Relaxed structures from a DFT study of Te on Si's site at the 90° Shockley partial in Si (Fd-3m)

They can include metastable forms and reference structures, such as a clean host or a free molecule. Learned potentials proposed many of the starting structures, and made any amorphous part.

The defect in the dipole's cell (Si575Te), relaxed in r2SCAN:
576
Lattice="18.8602 -18.9094 0.0129 21.0645 18.9094 -0.0214 0 0 15.3992" pbc="T T T"
Si 19.649 -16.149 0.024
Si 21.836 -15.35 0.025
Si 15.079 -12.985 0.018
Si 21.738 -12.995 0.018
Si 17.301 -12.196 0.021
Si 23.92 -12.171 0.015
Si 10.55 -9.878 0.021
Si 17.266 -9.832 0.016
Si 23.885 -9.835 0.01
Si 19.49 -9.048 0.015
Si 19.518 -6.688 0.014
Si 28.295 -6.021 0.023
Si 8.262 -5.888 0.013
Si 15.07 -5.897 0.009
Si 21.744 -5.897 0.01
Si 28.33 -3.71 0.023
Si 8.189 -3.514 0.003
Si 15.168 -3.53 0.008
Si 21.848 -3.539 0.011
Si 3.688 -2.759 0.025
Si 17.441 -2.755 0.007
Si 24.076 -2.741 0.001
Si 17.735 -0.404 0.015
Si 36.729 -0.416 0.006
Si 1.104 0.4 0.036
Si 19.972 0.4 -0.002
Si 20.259 2.749 0.008
Si 34.021 2.749 0.009
Si 7.346 2.79 0.006
Si 13.747 2.895 0.019
Si 29.32 3.398 0.014
Si 22.51 3.541 0.007
Si 15.955 3.607 0.008
Si 36.242 3.562 0.008
Si 29.358 5.801 0.01
Si 16.017 5.943 0.008
Si 22.619 5.9 0.006
Si 31.607 6.625 0.003
Si 18.227 6.713 0.004
Si 24.865 6.672 0.007
Si 24.895 9.04 0.005
Si 18.249 9.06 0.005
Si 13.847 9.832 0.018
Si 20.458 9.848 0
Si 27.131 9.821 0.014
Si 13.814 12.168 0.038
Si 20.426 12.204 -0.003
Si 27.107 12.198 0.004
Si 16.009 12.955 -0.002
Si 22.636 12.992 -0.002
Si 22.545 15.351 -0.002
Si 18.115 16.133 0
Si 30.486 -2.888 0.053
Si 3.365 -0.399 0.086
Si 7.637 0.427 0.076
Si 13.349 0.613 0.266
Si 11.138 0.617 1.26
Si 11.722 -3.426 1.81
Si 10.582 2.869 1.764
Si 16.341 -16.129 1.949
Si 18.432 -12.98 1.944
Si 25.028 -12.959 1.926
Si 13.902 -12.257 1.944
Si 20.638 -12.193 1.941
Si 13.894 -9.863 1.934
Si 20.599 -9.838 1.937
Si 27.186 -9.82 1.907
Si 16.135 -9.061 1.943
Si 29.409 -9.107 1.929
Si 9.432 -9.049 1.945
Si 22.806 -9.041 1.937
Si 29.392 -6.792 1.933
Si 16.166 -6.685 1.945
Si 22.828 -6.69 1.935
Si 9.437 -6.643 1.933
Si 18.412 -5.905 1.941
Si 25.04 -5.91 1.925
Si 11.688 -5.826 1.873
Si 25.131 -3.556 1.924
Si 18.515 -3.541 1.945
Si 33.724 -2.992 1.948
Si 27.347 -2.79 1.93
Si 14.058 -2.701 1.912
Si 20.764 -2.748 1.935
Te 33.195 -0.456 1.896
Si 21.011 -0.393 1.934
Si 27.539 -0.416 1.883
Si 23.266 0.397 1.895
Si 37.754 0.424 1.926
Si 23.61 2.741 1.928
Si 4.083 2.761 1.94
Si 16.967 2.757 1.938
Si 32.729 3.36 1.938
Si 19.193 3.548 1.936
Si 25.906 3.49 1.921
Si 6.234 3.608 1.91
Si 12.716 3.731 1.923
Si 32.728 5.786 1.928
Si 19.298 5.904 1.93
Si 25.985 5.864 1.926
Si 12.738 6.038 1.93
Si 14.951 6.743 1.933
Si 21.523 6.697 1.929
Si 8.346 6.767 1.865
Si 28.269 9.016 1.935
Si 14.953 9.071 1.938
Si 21.558 9.056 1.928
Si 23.783 9.843 1.927
Si 17.152 9.851 1.928
Si 17.12 12.196 1.926
Si 23.76 12.208 1.927
Si 19.315 12.984 1.925
Si 25.983 13.005 1.929
Si 19.227 15.334 1.921
Si 21.41 16.143 1.922
Si 21.113 18.504 1.931
Si 18.542 -15.336 1.951
Si 31.571 -5.975 1.982
Si 31.503 -3.634 2.015
Si 4.84 -3.538 1.953
Si 7.063 -2.708 1.961
Si 14.529 -0.373 2.012
Si 4.492 0.415 2.008
Si 16.745 0.402 1.964
Si 30.376 2.598 1.988
Si 28.252 6.614 1.95
Si 6.803 -0.34 2.112
Si 29.792 0.283 2.164
Si 11.237 -0.342 3.467
Si 9.473 3.684 3.699
Si 26.09 -9.068 3.839
Si 26.087 -6.741 3.848
Si 12.793 -6.634 3.829
Si 28.302 -6.039 3.848
Si 28.315 -3.732 3.844
Si 24.069 -2.76 3.849
Si 10.662 -2.649 3.758
Si 24.266 -0.406 3.84
Si 26.48 0.36 3.795
Si 13.688 2.783 3.83
Si 36.249 3.561 3.85
Si 9.454 6.009 3.767
Si 24.875 6.684 3.846
Si 18.239 9.042 3.85
Si 24.911 9.058 3.849
Si 27.15 12.247 3.848
Si 22.529 15.34 3.849
Si 19.66 -16.142 3.878
Si 21.844 -15.339 3.877
Si 15.084 -12.989 3.866
Si 21.741 -12.988 3.867
Si 17.306 -12.2 3.869
Si 23.932 -12.192 3.861
Si 10.549 -9.879 3.864
Si 17.27 -9.838 3.864
Si 23.891 -9.849 3.858
Si 19.493 -9.053 3.863
Si 12.776 -9.035 3.851
Si 19.521 -6.695 3.861
Si 15.053 -5.87 3.868
Si 21.743 -5.901 3.859
Si 8.325 -5.807 3.867
Si 34.835 -3.606 3.907
Si 15.126 -3.493 3.874
Si 21.844 -3.547 3.856
Si 8.315 -3.392 3.859
Si 3.664 -2.767 3.87
Si 17.418 -2.742 3.871
Si 3.35 -0.406 3.878
Si 17.707 -0.391 3.932
Si 36.746 -0.414 3.854
Si 1.122 0.409 3.86
Si 13.433 0.425 3.905
Si 19.969 0.401 3.888
Si 34.541 0.428 3.918
Si 26.979 2.684 3.874
Si 20.266 2.752 3.861
Si 34.028 2.75 3.853
Si 7.301 2.893 3.862
Si 29.328 3.389 3.945
Si 22.517 3.544 3.851
Si 15.904 3.555 3.858
Si 29.358 5.797 3.901
Si 15.995 5.907 3.856
Si 22.627 5.906 3.851
Si 31.607 6.623 3.856
Si 18.21 6.691 3.853
Si 11.648 6.77 3.854
Si 11.642 9.088 3.86
Si 13.854 9.834 3.862
Si 20.449 9.836 3.853
Si 27.153 9.854 3.852
Si 13.828 12.164 3.877
Si 20.419 12.192 3.852
Si 16.02 12.955 3.86
Si 22.626 12.983 3.85
Si 18.137 16.135 3.851
Si 30.451 -2.869 3.994
Si 7.711 0.603 4.129
Si 29.912 -0.613 4.433
Si 9.913 0.608 5.13
Si 27.712 -0.608 5.512
Si 10.449 2.852 5.632
Si 11.711 -3.436 5.743
Si 8.361 6.751 5.716
Si 16.327 -16.141 5.805
Si 18.532 -15.345 5.804
Si 18.427 -12.987 5.798
Si 25.028 -12.942 5.8
Si 13.947 -12.202 5.79
Si 20.634 -12.2 5.795
Si 13.918 -9.827 5.775
Si 20.593 -9.845 5.79
Si 27.196 -9.825 5.76
Si 9.43 -9.053 5.79
Si 22.8 -9.053 5.783
Si 29.401 -9.062 5.791
Si 16.153 -9.044 5.787
Si 9.435 -6.65 5.788
Si 16.181 -6.678 5.783
Si 22.819 -6.707 5.784
Si 29.395 -6.74 5.795
Si 31.602 -6 5.824
Si 18.425 -5.902 5.785
Si 25.029 -5.936 5.775
Si 11.681 -5.834 5.767
Si 4.825 -3.555 5.786
Si 25.093 -3.6 5.777
Si 18.53 -3.544 5.784
Si 27.306 -2.889 5.759
Si 33.706 -2.796 5.796
Si 7.033 -2.711 5.775
Si 14.018 -2.695 5.823
Si 20.779 -2.748 5.784
Si 21.048 -0.397 5.8
Si 33.451 -0.431 5.764
Si 4.33 0.409 5.831
Si 23.282 0.404 5.785
Si 37.79 0.417 5.779
Si 4.088 2.774 5.79
Si 16.953 2.751 5.788
Si 23.597 2.752 5.782
Si 19.188 3.542 5.783
Si 25.875 3.522 5.778
Si 32.864 3.514 5.8
Si 6.244 3.632 5.806
Si 12.662 3.583 5.757
Si 12.707 5.928 5.764
Si 19.295 5.901 5.78
Si 25.972 5.888 5.779
Si 32.789 5.886 5.78
Si 14.917 6.701 5.777
Si 21.524 6.688 5.778
Si 28.231 6.654 5.795
Si 14.936 9.042 5.784
Si 21.557 9.048 5.777
Si 28.26 9.041 5.781
Si 17.145 9.819 5.775
Si 23.783 9.831 5.776
Si 17.124 12.162 5.775
Si 23.755 12.196 5.774
Si 19.313 12.982 5.777
Si 25.976 12.99 5.772
Si 19.234 15.337 5.782
Si 21.42 16.145 5.778
Si 21.167 18.514 5.783
Si 31.576 -3.679 5.86
Si 6.536 -0.375 5.888
Si 16.583 0.409 5.857
Si 30.64 2.674 5.86
Si 14.263 -0.334 5.954
Si 31.244 0.363 6.087
Si 9.817 -0.374 7.314
Si 26.767 0.328 7.536
Si 10.41 -2.683 7.601
Si 24.446 -0.406 7.642
Si 9.468 3.677 7.591
Si 9.444 6 7.643
Si 19.66 -16.145 7.731
Si 21.844 -15.342 7.727
Si 15.08 -12.99 7.721
Si 21.748 -12.985 7.719
Si 17.301 -12.196 7.723
Si 23.931 -12.156 7.716
Si 10.551 -9.864 7.718
Si 17.267 -9.832 7.717
Si 23.903 -9.814 7.711
Si 12.786 -9.051 7.702
Si 19.492 -9.047 7.715
Si 26.11 -9.033 7.686
Si 12.816 -6.665 7.679
Si 19.521 -6.687 7.715
Si 26.128 -6.694 7.699
Si 8.261 -5.887 7.712
Si 15.071 -5.894 7.71
Si 21.749 -5.897 7.71
Si 28.341 -5.929 7.717
Si 28.384 -3.584 7.721
Si 34.819 -3.633 7.692
Si 8.188 -3.513 7.703
Si 15.169 -3.528 7.709
Si 21.854 -3.538 7.711
Si 3.689 -2.76 7.728
Si 17.443 -2.753 7.71
Si 24.09 -2.749 7.701
Si 17.741 -0.403 7.722
Si 36.744 -0.41 7.69
Si 19.981 0.4 7.712
Si 34.533 0.374 7.656
Si 20.262 2.75 7.711
Si 27.024 2.688 7.664
Si 34.028 2.711 7.724
Si 7.345 2.79 7.706
Si 13.745 2.893 7.719
Si 29.335 3.434 7.719
Si 22.514 3.54 7.712
Si 15.952 3.609 7.707
Si 36.237 3.555 7.715
Si 29.363 5.828 7.707
Si 16.015 5.945 7.705
Si 22.62 5.899 7.707
Si 31.61 6.645 7.701
Si 11.648 6.742 7.682
Si 18.226 6.714 7.704
Si 24.866 6.67 7.71
Si 24.895 9.039 7.706
Si 11.643 9.065 7.688
Si 18.248 9.061 7.705
Si 13.852 9.82 7.713
Si 20.458 9.848 7.702
Si 27.13 9.823 7.71
Si 13.83 12.149 7.735
Si 20.427 12.202 7.703
Si 27.106 12.199 7.702
Si 16.022 12.941 7.69
Si 22.636 12.992 7.701
Si 22.546 15.349 7.704
Si 18.115 16.134 7.696
Si 30.601 -2.859 7.819
Si 3.38 -0.398 7.8
Si 1.129 0.405 7.763
Si 7.634 0.427 7.778
Si 13.345 0.612 7.966
Si 31.148 -0.609 8.276
Si 11.135 0.617 8.96
Si 33.32 -0.606 9.387
Si 11.721 -3.425 9.51
Si 10.58 2.868 9.463
Si 18.431 -12.983 9.644
Si 25.029 -12.957 9.627
Si 13.901 -12.252 9.642
Si 20.637 -12.193 9.641
Si 13.896 -9.859 9.633
Si 20.602 -9.837 9.637
Si 27.187 -9.817 9.608
Si 16.136 -9.059 9.643
Si 29.404 -9.093 9.624
Si 9.432 -9.042 9.644
Si 22.809 -9.036 9.637
Si 29.395 -6.774 9.63
Si 16.169 -6.682 9.645
Si 22.837 -6.686 9.634
Si 9.437 -6.639 9.633
Si 18.416 -5.902 9.641
Si 25.051 -5.901 9.625
Si 11.688 -5.824 9.573
Si 18.523 -3.538 9.644
Si 25.143 -3.549 9.629
Si 33.748 -2.894 9.626
Si 27.36 -2.776 9.649
Si 14.057 -2.7 9.612
Si 20.775 -2.747 9.636
Si 21.066 -0.396 9.627
Si 27.592 -0.416 9.59
Si 23.352 0.385 9.593
Si 37.731 0.406 9.635
Si 23.629 2.736 9.623
Si 4.086 2.761 9.643
Si 16.966 2.76 9.637
Si 32.733 3.388 9.63
Si 25.925 3.473 9.625
Si 6.235 3.61 9.611
Si 19.192 3.551 9.635
Si 12.714 3.729 9.622
Si 32.725 5.803 9.622
Si 19.297 5.906 9.631
Si 25.993 5.854 9.624
Si 12.737 6.036 9.629
Si 28.251 6.629 9.648
Si 14.952 6.739 9.632
Si 21.523 6.697 9.63
Si 8.346 6.77 9.564
Si 28.268 9.026 9.633
Si 14.955 9.065 9.637
Si 21.557 9.056 9.63
Si 17.153 9.85 9.63
Si 23.783 9.842 9.628
Si 17.118 12.193 9.63
Si 23.759 12.207 9.629
Si 19.311 12.988 9.627
Si 25.983 13.003 9.63
Si 19.217 15.338 9.624
Si 21.403 16.143 9.624
Si 21.099 18.502 9.639
Si 16.338 -16.143 9.65
Si 18.536 -15.34 9.652
Si 31.595 -6.03 9.692
Si 31.585 -3.713 9.739
Si 4.84 -3.539 9.656
Si 7.063 -2.709 9.663
Si 14.526 -0.372 9.711
Si 4.497 0.415 9.72
Si 16.741 0.405 9.663
Si 30.382 2.652 9.699
Si 6.805 -0.341 9.818
Si 29.806 0.347 9.896
Si 11.235 -0.342 11.166
Si 34.27 0.34 11.397
Si 9.473 3.683 11.399
Si 26.091 -9.062 11.54
Si 12.777 -9.03 11.549
Si 12.794 -6.631 11.528
Si 28.305 -6.021 11.549
Si 10.661 -2.65 11.458
Si 36.578 -0.413 11.497
Si 33.992 2.707 11.527
Si 13.687 2.783 11.529
Si 22.524 3.539 11.545
Si 36.216 3.534 11.538
Si 22.63 5.902 11.548
Si 9.453 6.006 11.465
Si 24.879 6.678 11.543
Si 11.646 6.769 11.549
Si 24.913 9.054 11.546
Si 27.15 12.246 11.549
Si 22.524 15.34 11.548
Si 18.106 16.147 11.544
Si 19.656 -16.144 11.577
Si 21.841 -15.34 11.577
Si 15.07 -13.009 11.561
Si 21.74 -12.989 11.567
Si 17.293 -12.21 11.565
Si 23.931 -12.19 11.561
Si 10.55 -9.871 11.564
Si 17.266 -9.845 11.562
Si 23.893 -9.846 11.558
Si 19.491 -9.056 11.561
Si 19.524 -6.695 11.559
Si 26.093 -6.732 11.551
Si 15.055 -5.868 11.567
Si 21.747 -5.898 11.557
Si 8.325 -5.809 11.568
Si 28.335 -3.709 11.561
Si 34.812 -3.607 11.581
Si 15.128 -3.491 11.572
Si 21.857 -3.542 11.556
Si 8.315 -3.393 11.56
Si 30.485 -2.872 11.648
Si 3.66 -2.769 11.571
Si 17.42 -2.74 11.568
Si 24.084 -2.748 11.554
Si 3.34 -0.408 11.583
Si 17.717 -0.39 11.621
Si 24.355 -0.398 11.556
Si 26.613 0.318 11.588
Si 1.105 0.405 11.565
Si 13.431 0.426 11.604
Si 19.985 0.399 11.57
Si 26.991 2.669 11.585
Si 20.272 2.75 11.555
Si 7.301 2.891 11.562
Si 29.315 3.43 11.645
Si 15.903 3.556 11.558
Si 29.355 5.823 11.599
Si 15.994 5.909 11.558
Si 31.608 6.635 11.552
Si 18.208 6.693 11.555
Si 18.236 9.045 11.554
Si 11.639 9.086 11.552
Si 13.857 9.812 11.568
Si 20.446 9.838 11.554
Si 27.153 9.853 11.554
Si 13.837 12.132 11.591
Si 20.414 12.194 11.552
Si 16.013 12.959 11.562
Si 22.623 12.983 11.551
Si 7.715 0.602 11.831
Si 29.977 -0.605 12.043
Si 9.915 0.608 12.831
Si 10.451 2.853 13.332
Si 11.712 -3.436 13.443
Si 27.88 -0.596 13.423
Si 33.398 -0.44 13.418
Si 37.688 0.399 13.43
Si 8.359 6.746 13.414
Si 16.308 -16.148 13.49
Si 18.517 -15.353 13.498
Si 18.419 -12.993 13.494
Si 25.026 -12.946 13.498
Si 13.944 -12.204 13.485
Si 20.628 -12.203 13.492
Si 13.918 -9.829 13.473
Si 20.591 -9.846 13.488
Si 27.191 -9.832 13.457
Si 9.431 -9.056 13.493
Si 22.799 -9.052 13.482
Si 29.399 -9.074 13.484
Si 16.152 -9.045 13.485
Si 29.385 -6.755 13.491
Si 9.437 -6.653 13.49
Si 16.182 -6.679 13.481
Si 22.821 -6.702 13.483
Si 31.59 -6.008 13.517
Si 18.425 -5.902 13.483
Si 25.03 -5.922 13.476
Si 11.682 -5.834 13.467
Si 31.549 -3.691 13.543
Si 4.824 -3.556 13.485
Si 25.111 -3.578 13.481
Si 18.531 -3.544 13.481
Si 27.33 -2.872 13.486
Si 33.675 -2.797 13.479
Si 7.032 -2.712 13.475
Si 14.018 -2.695 13.521
Si 20.78 -2.748 13.48
Si 21.05 -0.397 13.485
Si 4.331 0.408 13.528
Si 16.586 0.409 13.547
Si 23.281 0.403 13.466
Si 23.597 2.75 13.479
Si 30.629 2.687 13.534
Si 4.086 2.771 13.488
Si 16.955 2.751 13.485
Si 19.19 3.541 13.478
Si 25.872 3.519 13.478
Si 32.852 3.515 13.471
Si 6.242 3.629 13.504
Si 12.663 3.585 13.456
Si 12.706 5.93 13.462
Si 19.297 5.9 13.477
Si 25.972 5.884 13.478
Si 32.787 5.886 13.473
Si 14.917 6.699 13.483
Si 21.526 6.687 13.474
Si 28.23 6.654 13.502
Si 14.936 9.039 13.494
Si 21.557 9.047 13.475
Si 28.26 9.04 13.486
Si 17.141 9.826 13.48
Si 23.784 9.83 13.474
Si 17.115 12.172 13.477
Si 23.755 12.195 13.471
Si 19.305 12.989 13.476
Si 25.976 12.989 13.473
Si 19.219 15.346 13.467
Si 21.408 16.147 13.475
Si 21.102 18.509 13.464
Si 6.536 -0.377 13.587
Si 14.265 -0.333 13.649
Si 31.231 0.392 13.697
Si 9.82 -0.374 15.015
Si 10.411 -2.683 15.3
Si 26.651 0.332 15.26
Si 34.539 0.427 15.254
Si 9.469 3.677 15.29
Si 9.445 6 15.342
Si 12.784 -9.057 15.401
Si 26.088 -9.066 15.384
Si 12.815 -6.67 15.378
Si 26.087 -6.739 15.398
Si 34.81 -3.606 15.371
Si 29.983 -0.616 15.377
Si 24.365 -0.39 15.369
Si 26.992 2.679 15.375
Si 11.649 6.741 15.381
Si 11.643 9.063 15.386
